Relaxed structures: P4mm BaTiO3(110) on Pm-3m SrTiO3(100)

2 cells of BaTiO3(110) on 3 of SrTiO3(100), with [001] along [010]; the film is strained by +4.1% and −3.4% in the plane and +0.6% along its normal. The learned potential PET-MAD placed the film on the substrate, for up to three pairs of terminations. DFT then relaxed up to 6 Å on each side of the interface, with the rest of the substrate held and the rest of the film rigid, and the same atoms of each slab alone.

The interface (14 Ba, 87 O, 15 Sr and 29 Ti atoms), relaxed in r2SCAN+rVV10:
145
Lattice="3.902 0 0 0 11.7059 0 0 0 53.76" pbc="T T F"
O 1.948 1.948 7.39
O 1.948 5.85 7.39
O 1.948 9.752 7.39
Sr 0.004 0.002 7.598
Sr 0.004 3.904 7.598
Sr 0.004 7.806 7.598
O 3.901 1.949 9.336
Ti 1.952 1.952 9.29
O 1.95 3.9 9.335
Ti 1.952 5.854 9.29
O 3.901 5.851 9.336
O 1.95 7.802 9.335
Ti 1.952 9.756 9.29
O 3.901 9.753 9.336
O 1.95 11.704 9.335
Sr 0.002 0.001 11.344
O 1.95 1.949 11.302
Sr 0.002 3.903 11.344
O 1.95 5.851 11.302
Sr 0.002 7.805 11.344
O 1.95 9.753 11.302
O 1.951 0 13.237
O 0 1.951 13.237
Ti 1.951 1.951 13.237
O 1.951 3.902 13.237
O 0 5.853 13.237
Ti 1.951 5.853 13.237
O 1.951 7.804 13.237
O 0 9.755 13.237
Ti 1.951 9.755 13.237
Sr 0 0 15.188
O 1.951 1.951 15.188
Sr 0 3.902 15.188
O 1.951 5.853 15.188
Sr 0 7.804 15.188
O 1.951 9.755 15.188
O 1.951 0 17.139
O 0 1.951 17.139
Ti 1.951 1.951 17.139
O 1.951 3.902 17.139
O 0 5.853 17.139
Ti 1.951 5.853 17.139
O 1.951 7.804 17.139
O 0 9.755 17.139
Ti 1.951 9.755 17.139
Sr 0 0 19.089
O 1.951 1.951 19.089
Sr 0 3.902 19.089
O 1.951 5.853 19.089
Sr 0 7.804 19.089
O 1.951 9.755 19.089
Ti 1.932 1.933 21.046
O 0.01 1.965 21.021
O 1.959 3.927 21.021
Ti 1.936 5.843 20.986
O 1.96 7.785 21.024
O 0.01 9.744 21.023
Ti 1.932 9.749 21.05
O 1.961 0.002 21.056
O 0.003 5.856 21.064
O 1.969 2.028 22.963
Sr 3.881 3.822 23.018
O 1.943 5.861 23.028
Sr 3.881 7.852 23.023
O 1.973 9.694 22.968
Sr 3.879 11.684 23.058
O 0.032 1.93 24.847
Ti 1.917 5.813 24.82
O 0.034 9.794 24.843
O 1.977 0.031 24.875
Ti 1.884 1.963 24.924
O 1.982 3.951 24.941
Ti 1.894 9.65 24.942
O 1.979 7.775 24.961
O 0.029 5.871 25.232
O 1.961 1.829 26.893
O 1.972 9.916 26.859
Ba 3.892 0.001 27.015
Ba 3.898 5.996 28.146
O 0.009 3.228 28.301
O 0.018 8.778 28.336
Ti 1.94 2.832 28.372
Ti 1.889 9.03 28.433
O 1.954 4.618 29.542
O 1.964 7.341 29.474
O 1.956 1.615 29.682
O 1.945 10.37 29.674
Ti 1.857 0.022 31.04
Ti 1.939 5.84 30.962
O 0.002 6.021 31.019
O 0.029 0.164 31.093
Ba 3.889 2.998 31.07
Ba 3.873 8.832 31.094
O 1.949 4.571 32.367
O 1.953 10.435 32.411
O 1.952 1.629 32.507
O 1.945 7.505 32.489
Ba 3.882 0.034 33.885
Ti 1.909 2.873 33.896
O 0.01 3.068 33.856
Ba 3.882 5.887 33.885
Ti 1.909 8.726 33.896
O 0.01 8.921 33.856
O 1.947 1.622 35.234
O 1.947 7.475 35.234
O 1.947 4.519 35.306
O 1.947 10.372 35.306
O 0.01 0.142 36.686
Ba 3.882 2.961 36.714
Ti 1.909 5.799 36.726
O 0.01 5.995 36.686
Ba 3.882 8.814 36.714
Ti 1.909 11.652 36.726
O 1.947 1.592 38.136
O 1.947 4.548 38.064
O 1.947 7.446 38.136
O 1.947 10.402 38.064
Ba 3.882 0.034 39.544
O 0.01 3.068 39.515
Ba 3.882 5.887 39.544
O 0.01 8.921 39.515
Ti 1.909 2.873 39.555
Ti 1.909 8.726 39.555
O 1.947 1.622 40.894
O 1.947 7.475 40.894
O 1.947 4.519 40.966
O 1.947 10.372 40.966
Ba 3.883 3.035 42.331
Ba 3.883 8.888 42.331
O 0.005 0.122 42.352
Ti 1.907 0.124 42.375
O 0.005 5.975 42.352
Ti 1.907 5.977 42.375
O 1.942 4.483 43.722
O 1.942 10.336 43.722
O 1.948 1.431 43.786
O 1.948 7.284 43.786
O 3.896 2.9 45.237
Ti 1.939 3.34 45.154
O 3.896 8.753 45.237
Ti 1.939 9.193 45.154
Ba 3.89 0.205 45.273
Ba 3.89 6.058 45.273
O 1.944 4.565 46.364
O 1.944 10.418 46.364

The strained slab of P4mm BaTiO3(110) alone (14 Ba, 42 O and 14 Ti atoms), relaxed in r2SCAN+rVV10:
70
Lattice="3.902 0 0 0 11.7059 0 0 0 33.6" pbc="T T F"
O 1.94 1.737 7.082
O 1.941 10.079 7.077
Ba 3.888 0.061 7.746
O 3.893 3.234 8.416
O 3.893 8.687 8.434
Ti 1.943 2.773 8.46
Ba 3.891 5.968 8.547
Ti 1.937 9.073 8.482
O 1.941 7.293 9.738
O 1.953 1.548 9.813
O 1.941 4.593 9.787
O 1.946 10.366 9.811
Ti 1.871 0.003 11.217
O 0.02 0.127 11.227
Ba 3.885 2.978 11.226
Ti 1.936 5.83 11.194
O 3.892 5.974 11.245
Ba 3.88 8.806 11.229
O 1.943 4.52 12.596
O 1.949 10.405 12.576
O 1.948 1.584 12.672
O 1.942 7.469 12.676
O 0.006 3.036 14.032
O 0.006 8.889 14.032
Ba 3.879 0.002 14.06
Ti 1.906 2.841 14.072
Ba 3.879 5.855 14.06
Ti 1.906 8.694 14.072
O 1.943 1.59 15.41
O 1.943 7.443 15.41
O 1.943 4.487 15.482
O 1.943 10.34 15.482
O 0.006 0.11 16.861
Ba 3.879 2.929 16.89
Ti 1.906 5.767 16.901
O 0.006 5.963 16.861
Ba 3.879 8.782 16.89
Ti 1.906 11.62 16.901
O 1.943 4.516 18.24
O 1.943 10.37 18.24
O 1.943 1.56 18.312
O 1.943 7.413 18.312
Ba 3.879 0.002 19.72
Ti 1.906 2.841 19.731
O 0.006 3.036 19.691
Ba 3.879 5.855 19.72
Ti 1.906 8.694 19.731
O 0.006 8.889 19.691
O 1.943 1.59 21.07
O 1.943 4.487 21.142
O 1.943 7.443 21.07
O 1.943 10.34 21.142
O 0.002 0.09 22.528
Ba 3.879 3.003 22.507
O 0.002 5.943 22.528
Ba 3.879 8.856 22.507
Ti 1.904 0.092 22.551
Ti 1.904 5.945 22.551
O 1.939 4.451 23.898
O 1.939 10.304 23.898
O 1.944 1.399 23.962
O 1.944 7.252 23.962
Ti 1.936 3.308 25.33
Ti 1.936 9.161 25.33
Ba 3.887 0.173 25.449
O 3.892 2.868 25.413
Ba 3.887 6.026 25.449
O 3.892 8.721 25.413
O 1.94 4.533 26.54
O 1.94 10.386 26.54

The interface (14 Ba, 87 O, 15 Sr and 29 Ti atoms), relaxed in r2SCAN+rVV10:
145
Lattice="3.902 0 0 0 11.7059 0 0 0 53.76" pbc="T T F"
O 1.989 0.035 7.345
O 1.989 3.937 7.345
O 1.989 7.839 7.345
Ti 1.89 1.905 7.439
O 0.046 1.98 7.351
Ti 1.89 5.806 7.439
O 0.046 5.881 7.351
Ti 1.89 9.708 7.439
O 0.046 9.783 7.351
Sr 3.867 3.886 9.179
Sr 3.867 7.787 9.179
Sr 3.867 11.69 9.179
O 1.97 1.957 9.279
O 1.97 5.859 9.279
O 1.97 9.761 9.279
O 1.979 0.001 11.23
Ti 1.908 1.948 11.247
O 0.022 1.952 11.229
O 1.979 3.902 11.23
Ti 1.908 5.85 11.247
O 0.022 5.854 11.229
O 1.979 7.804 11.23
O 0.022 9.756 11.229
Ti 1.908 9.752 11.247
Sr 0 0 13.169
O 1.951 1.951 13.169
Sr 0 3.902 13.169
O 1.951 5.853 13.169
Sr 0 7.804 13.169
O 1.951 9.755 13.169
O 1.951 0 15.12
O 0 1.951 15.12
Ti 1.951 1.951 15.12
O 1.951 3.902 15.12
O 0 5.853 15.12
Ti 1.951 5.853 15.12
O 1.951 7.804 15.12
O 0 9.755 15.12
Ti 1.951 9.755 15.12
Sr 0 0 17.071
O 1.951 1.951 17.071
Sr 0 3.902 17.071
O 1.951 5.853 17.071
Sr 0 7.804 17.071
O 1.951 9.755 17.071
O 1.951 0 19.022
O 0 1.951 19.022
Ti 1.951 1.951 19.022
O 1.951 3.902 19.022
O 0 5.853 19.022
Ti 1.951 5.853 19.022
O 1.951 7.804 19.022
O 0 9.755 19.022
Ti 1.951 9.755 19.022
Sr 0.001 3.895 20.908
O 1.952 5.86 20.908
Sr 0.001 7.825 20.928
O 1.952 1.887 20.981
O 1.952 9.798 20.985
Sr 0.001 11.688 20.963
O 1.952 3.89 22.793
O 0.001 5.843 22.82
Ti 1.952 5.851 22.891
O 1.952 7.797 22.86
O 0.001 1.946 22.966
Ti 1.952 1.969 22.997
Ti 1.952 9.725 23.043
O 0.001 9.755 22.973
O 1.952 0.003 23.087
Sr 0.001 3.981 24.584
Sr 0.001 0.015 24.741
O 1.953 5.777 24.744
Sr 0.002 7.677 24.67
O 1.954 2.199 24.944
O 1.952 9.564 24.962
O 0.013 6.803 27.038
O 0.013 0.698 27.057
Ba 1.959 2.282 27.879
Ba 1.961 8.333 28.096
O 1.968 5.114 28.16
Ti 0.011 5.551 28.277
O 1.967 11.017 28.352
Ti 0.011 11.301 28.455
O 0.02 3.659 29.568
O 0.02 9.539 29.552
O 0.019 0.87 29.732
O 0.017 6.693 29.681
Ti 3.869 2.402 31.011
Ba 1.953 5.247 31.042
O 1.983 8.221 31.025
O 1.984 2.382 31.08
Ti 3.869 8.21 31.082
Ba 1.954 11.164 31.14
O 0.021 6.818 32.411
O 0.021 0.915 32.463
O 0.018 3.869 32.468
O 0.017 9.675 32.468
Ba 1.952 2.287 33.887
Ti 3.881 5.125 33.898
O 1.981 5.321 33.858
Ba 1.952 8.139 33.887
Ti 3.881 10.978 33.898
O 1.981 11.174 33.858
O 0.017 3.874 35.236
O 0.017 9.727 35.236
O 0.016 0.918 35.309
O 0.016 6.771 35.309
Ti 3.881 2.198 36.728
O 1.981 2.394 36.688
Ba 1.952 5.213 36.717
Ti 3.881 8.051 36.728
O 1.981 8.247 36.688
Ba 1.952 11.066 36.717
O 0.017 0.948 38.066
O 0.016 3.845 38.138
O 0.017 6.801 38.066
O 0.016 9.698 38.138
Ba 1.952 2.287 39.546
O 1.981 5.321 39.517
Ba 1.952 8.139 39.546
O 1.981 11.174 39.517
Ti 3.881 5.125 39.557
Ti 3.881 10.978 39.557
O 0.017 3.874 40.896
O 0.017 9.727 40.896
O 0.016 0.918 40.968
O 0.016 6.771 40.968
Ba 1.952 5.287 42.333
Ba 1.952 11.14 42.333
O 1.977 2.374 42.355
Ti 3.879 2.377 42.377
O 1.977 8.227 42.355
Ti 3.879 8.229 42.377
O 0.012 0.882 43.724
O 0.012 6.735 43.724
O 0.017 3.683 43.788
O 0.017 9.536 43.788
O 1.965 5.152 45.239
Ti 0.009 5.592 45.156
O 1.965 11.005 45.239
Ti 0.009 11.445 45.156
Ba 1.96 2.457 45.275
Ba 1.96 8.31 45.275
O 0.013 0.964 46.366
O 0.013 6.817 46.366
